Relaxed structures: C2/c ZnSiO3(110) on R-3c AlF3(01-12)

2 cells of ZnSiO3(110) on 3 of AlF3(01-12), with [1-10] along [20-2-1]; the film is strained by +4.3% and +1.5% in the plane and −1.6% along its normal. The learned potential PET-MAD placed the film on the substrate, for up to three pairs of terminations. DFT then relaxed up to 6 Å on each side of the interface, with the rest of the substrate held and the rest of the film rigid, and the same atoms of each slab alone.

The interface (36 Al, 108 F, 72 O, 24 Si and 24 Zn atoms), relaxed in r2SCAN+rVV10:
264
Lattice="4.7951 4.9969 0 -9.5902 4.9969 0 0 0 53.76" pbc="T T F"
F -0.484 1.122 6.97
F -5.279 6.119 6.97
F -0.484 6.119 6.97
F -8.485 4.502 8.296
F -3.69 4.502 8.296
F 1.106 4.502 8.296
F -3.277 2.048 8.351
F 1.519 2.048 8.351
F -3.277 7.045 8.351
Al 0.034 0.986 8.552
Al -4.761 5.983 8.552
Al 0.034 5.983 8.552
Al -2.402 3.463 8.901
Al 2.393 3.463 8.901
Al -2.402 8.46 8.901
F -6.164 4.879 9.014
F -1.369 4.879 9.014
F 3.426 4.879 9.014
F -0.945 2.482 9.063
F -5.74 7.479 9.063
F -0.945 7.479 9.063
F 0.468 0.884 10.406
F -4.327 5.881 10.406
F 0.468 5.881 10.406
F -2.943 3.39 10.545
F 1.852 3.39 10.545
F -2.943 8.387 10.545
F -1.443 1.811 11.847
F -5.755 4.304 11.843
F -0.96 4.304 11.843
F 3.835 4.304 11.843
F -6.238 6.808 11.847
F -1.443 6.808 11.847
Al 0.007 0.793 12.166
Al -2.393 3.288 12.245
Al 2.402 3.288 12.245
Al -4.788 5.79 12.166
Al 0.007 5.79 12.166
Al -2.393 8.285 12.245
F -3.839 2.273 12.562
F 0.956 2.273 12.562
F -8.149 4.771 12.562
F -3.354 4.771 12.562
F 1.441 4.771 12.562
F -3.839 7.269 12.562
F -0.485 0.692 13.942
F -1.913 3.191 13.942
F 2.882 3.191 13.942
F -5.28 5.689 13.942
F -0.485 5.689 13.942
F -1.913 8.187 13.942
F 1.441 1.61 15.321
F -3.839 4.108 15.321
F 0.956 4.108 15.321
F -3.354 6.607 15.321
F 1.441 6.607 15.321
F -3.839 9.105 15.321
Al 0 0.593 15.67
Al -2.398 3.092 15.67
Al 2.398 3.092 15.67
Al -4.795 5.59 15.67
Al 0 5.59 15.67
Al -2.398 8.088 15.67
F -0.957 2.075 16.02
F -6.236 4.573 16.02
F -1.441 4.573 16.02
F 3.354 4.573 16.02
F -5.752 7.072 16.02
F -0.957 7.072 16.02
F -2.882 2.993 17.399
F 1.913 2.993 17.399
F -9.106 5.491 17.399
F -4.311 5.491 17.399
F 0.485 5.491 17.399
F -2.882 7.99 17.399
F -1.441 1.412 18.778
F -5.752 3.911 18.778
F -0.957 3.911 18.778
F -6.236 6.409 18.778
F -1.441 6.409 18.778
F -5.752 8.908 18.778
Al 0 0.395 19.127
Al -2.398 2.894 19.127
Al 2.398 2.894 19.127
Al -4.795 5.392 19.127
Al 0 5.392 19.127
Al -2.398 7.891 19.127
F 0.957 1.877 19.477
F -8.149 4.376 19.477
F -3.354 4.376 19.477
F 1.441 4.376 19.477
F -3.839 6.874 19.477
F 0.956 6.874 19.477
F -0.485 0.297 20.856
F -1.913 2.795 20.856
F -5.28 5.293 20.856
F -0.485 5.293 20.856
F -6.708 7.792 20.856
F -1.913 7.792 20.856
F 0.962 3.695 22.194
F -3.355 6.198 22.225
F 1.453 6.228 22.184
F -3.831 3.715 22.275
F -8.14 6.211 22.29
F -3.854 8.707 22.258
Al 0.024 5.201 22.523
Al 0.009 0.196 22.639
Al -2.382 2.702 22.591
Al 2.406 2.703 22.594
Al -4.808 5.194 22.605
Al -2.409 7.681 22.591
F -0.936 1.69 22.926
F -6.253 4.168 22.923
F -5.751 6.694 22.934
F -0.939 6.67 22.936
F -1.399 4.18 22.956
F 3.349 4.19 22.953
F 0.654 5.07 24.193
F -2.842 2.567 24.319
F -4.387 5.122 24.332
F -2.976 7.558 24.3
F 1.955 2.653 24.367
F -9.121 5.105 24.405
F -5.824 3.444 25.487
F -1.44 5.911 25.484
F -1.438 1.066 25.715
F -0.86 3.539 25.803
Al 0.048 5.027 25.791
F -6.234 6.027 25.795
F -5.744 8.604 25.822
Al -2.42 7.436 26.001
Al -2.407 2.518 26.088
Al -4.866 4.876 26.108
Al -7.134 7.522 26.091
Al 0.005 0.082 26.234
F -3.307 4.021 26.198
F 0.853 6.467 26.363
F 1.028 1.537 26.454
F 1.432 4.069 26.472
F -3.855 6.418 26.454
F -3.38 8.933 26.494
F -1.704 6.988 27.573
O -5.327 4.37 27.736
F -2.119 2.527 27.765
F -6.644 7.603 27.843
O -0.596 0.357 28.033
Zn 2.468 4.475 28.684
O 0.301 3.033 28.784
Si -0.191 1.535 29.155
Zn -2.635 6.747 29.207
Si -4.912 4.375 29.257
O 1.117 5.653 29.343
O -3.651 8.358 29.333
O -4.307 5.849 29.51
Zn -5.341 7.394 29.506
Zn -0.381 4.468 29.724
O -3.823 3.277 29.822
O -8.509 5.886 30.006
O -1.47 1.737 30.194
O -6.229 4.283 30.241
Si -3.113 1.871 30.274
O 3.082 3.594 30.376
Si -7.852 4.438 30.368
O -1.539 5.808 30.445
Si 2.667 3.166 31.873
O 1.319 6.651 31.852
O -3.455 9.108 31.913
O 1.035 3.116 31.962
Si -2.076 5.565 31.969
O -3.69 5.55 32.064
O -6.22 6.693 32.112
O -1.487 4.065 32.228
Zn 0.159 0.3 32.811
Zn -4.613 2.852 32.796
Si -5.034 5.899 32.931
Si -0.226 3.352 32.98
O 3.211 4.21 33.012
O -1.527 6.683 33.023
O -5.564 4.434 33.39
O -0.718 1.889 33.455
Zn 2.255 5.899 33.637
Zn -2.541 8.398 33.637
O 0.24 4.449 34.085
O -4.556 6.948 34.085
O -3.737 2.262 34.516
O -8.532 4.76 34.516
Zn -0.963 5.804 34.963
Zn -5.758 8.302 34.963
O 2.011 2.278 35.215
O -2.785 4.776 35.215
O 2.856 4.996 35.594
O -1.939 7.494 35.594
Si -3.26 3.294 35.685
Si -8.055 5.793 35.685
Zn 1.122 3.898 35.791
Zn -3.673 6.396 35.791
O -2 2.54 36.421
O -6.795 5.039 36.421
Si -1.389 1.046 36.736
O 0.249 1.02 36.687
Si -6.185 3.545 36.736
O -4.546 3.519 36.687
O -0.032 5.169 36.692
O -4.827 7.667 36.692
O -2.181 4.843 38.236
Si -0.543 4.815 38.185
O 2.894 5.688 38.229
O -6.977 7.341 38.236
Si -5.338 7.313 38.185
O -1.901 8.186 38.229
O 0.065 3.32 38.503
O -4.73 5.819 38.503
Zn -3.052 1.962 39.132
Zn -7.847 4.461 39.132
Si 1.326 2.566 39.237
Si -3.469 5.064 39.237
O 0.008 5.861 39.328
O -4.787 8.359 39.328
O 0.851 1.084 39.706
O -3.944 3.583 39.706
Zn 3.822 5.049 39.958
Zn -0.973 7.547 39.958
O 1.807 3.599 40.406
O -2.988 6.097 40.406
O -2.17 1.411 40.836
O -6.965 3.91 40.836
Zn 0.605 4.953 41.284
Zn -4.19 7.452 41.284
O -1.217 3.925 41.535
O -6.013 6.424 41.535
Si -1.668 2.441 41.995
Si -6.463 4.939 41.995
O -0.351 6.633 41.994
O -5.146 9.132 41.994
Zn 2.695 3.024 42.116
Zn -2.1 5.523 42.116
O -0.375 1.702 42.68
O -5.17 4.201 42.68
O -2.935 2.628 43.039
O 1.524 4.256 42.954
O -7.73 5.126 43.039
O -3.271 6.754 42.954
Si -4.571 2.728 43.074
Si -9.367 5.227 43.074
Si 1.139 3.944 44.499
Si -3.656 6.442 44.499
O -0.491 3.87 44.637
O 4.499 5.071 44.616
O -5.286 6.369 44.637
O -0.296 7.569 44.616
O 1.868 2.528 44.853
O -2.927 5.027 44.853
Zn -1.588 1.35 45.263
Zn -6.383 3.848 45.263
O 1.656 5.176 45.428
O -3.139 7.675 45.428
Si -1.724 4.263 45.712
Si -6.519 6.762 45.712
Zn 0.248 6.332 46.021
Zn -4.547 8.831 46.021
O -2.295 2.811 46.167
O -7.09 5.309 46.167
O -1.117 5.301 46.766
O -5.912 7.8 46.766

The strained slab of C2/c ZnSiO3(110) alone (72 O, 24 Si and 24 Zn atoms), relaxed in r2SCAN+rVV10:
120
Lattice="4.7951 4.9969 0 -9.5902 4.9969 0 0 0 32" pbc="T T F"
O -0.802 0.579 6.701
O -5.598 3.077 6.7
O 0.37 3.067 7.316
O -4.425 5.566 7.316
Zn 2.623 4.548 7.438
Zn -2.173 7.047 7.438
Si -0.194 1.61 7.761
Si -4.989 4.108 7.761
O 1.214 5.705 8.029
O -3.582 8.203 8.028
Zn -0.327 4.535 8.211
Zn -5.122 7.033 8.211
O -3.774 3.351 8.607
O -8.569 5.85 8.607
O -1.426 1.984 8.848
O 3.159 3.298 8.838
O -6.22 4.482 8.848
O -1.636 5.797 8.838
Si -3.059 1.932 8.966
Si -7.854 4.43 8.966
Si 2.646 3.139 10.382
O 1.009 3.231 10.425
Si -2.149 5.637 10.382
O -3.786 5.729 10.425
O 1.337 6.612 10.506
O -3.458 9.111 10.506
O -1.547 4.165 10.776
O -6.342 6.663 10.775
Zn 0.167 0.349 11.352
Zn -4.628 2.847 11.352
Si -0.257 3.427 11.469
O 3.218 4.237 11.457
Si -5.052 5.925 11.469
O -1.577 6.735 11.458
O -0.711 1.948 11.945
O -5.506 4.446 11.945
Zn 2.262 5.915 12.174
Zn -2.533 8.413 12.174
O 0.247 4.465 12.621
O -4.548 6.963 12.621
O -3.73 2.277 13.052
O -8.525 4.776 13.052
Zn -0.955 5.819 13.5
Zn -5.75 8.318 13.5
O 2.018 2.293 13.751
O -2.777 4.791 13.751
O 2.864 5.011 14.13
O -1.932 7.51 14.13
Si -3.253 3.31 14.221
Si -8.048 5.808 14.221
Zn 1.129 3.913 14.328
Zn -3.666 6.412 14.328
O -1.992 2.556 14.957
O -6.787 5.054 14.957
O 0.256 1.035 15.223
O -4.539 3.534 15.223
O -0.025 5.184 15.228
O -4.82 7.683 15.228
Si -1.382 1.061 15.272
Si -6.177 3.56 15.272
Si -0.535 4.83 16.722
Si -5.331 7.328 16.722
O -2.174 4.858 16.772
O 2.902 5.703 16.765
O -6.969 7.356 16.772
O -1.894 8.201 16.765
O 0.072 3.336 17.04
O -4.723 5.834 17.04
Zn -3.045 1.978 17.669
Zn -7.84 4.476 17.669
Si 1.334 2.581 17.774
Si -3.461 5.079 17.774
O 0.015 5.876 17.865
O -4.78 8.374 17.865
O 0.858 1.1 18.243
O -3.937 3.598 18.243
Zn 3.829 5.064 18.494
Zn -0.966 7.563 18.494
O 1.814 3.614 18.942
O -2.981 6.112 18.942
O -2.163 1.427 19.373
O -6.958 3.925 19.373
Zn 0.612 4.969 19.821
Zn -4.183 7.467 19.821
O -1.21 3.941 20.072
O -6.005 6.439 20.072
Si -1.66 2.456 20.531
Si -6.455 4.955 20.531
O -0.343 6.649 20.53
O -5.138 9.147 20.53
Zn 2.703 3.04 20.653
Zn -2.092 5.538 20.653
O -0.367 1.718 21.216
O -5.162 4.216 21.216
O 1.531 4.271 21.491
O -3.264 6.77 21.491
Si 0.231 0.245 21.611
O -2.928 2.643 21.576
Si -4.564 2.744 21.611
O -7.723 5.142 21.576
Si 1.147 3.959 23.036
Si -3.648 6.457 23.036
O -0.483 3.886 23.173
O 4.507 5.086 23.152
O -5.279 6.384 23.173
O -0.288 7.584 23.152
O 1.876 2.543 23.39
O -2.92 5.042 23.39
Zn -1.581 1.365 23.799
Zn -6.376 3.864 23.799
O 1.663 5.191 23.965
O -3.132 7.69 23.965
Si -1.717 4.279 24.248
Si -6.512 6.777 24.248
Zn 0.256 6.347 24.557
Zn -4.54 8.846 24.557
O -2.288 2.826 24.704
O -7.083 5.325 24.704
O -1.11 5.317 25.303
O -5.905 7.815 25.303
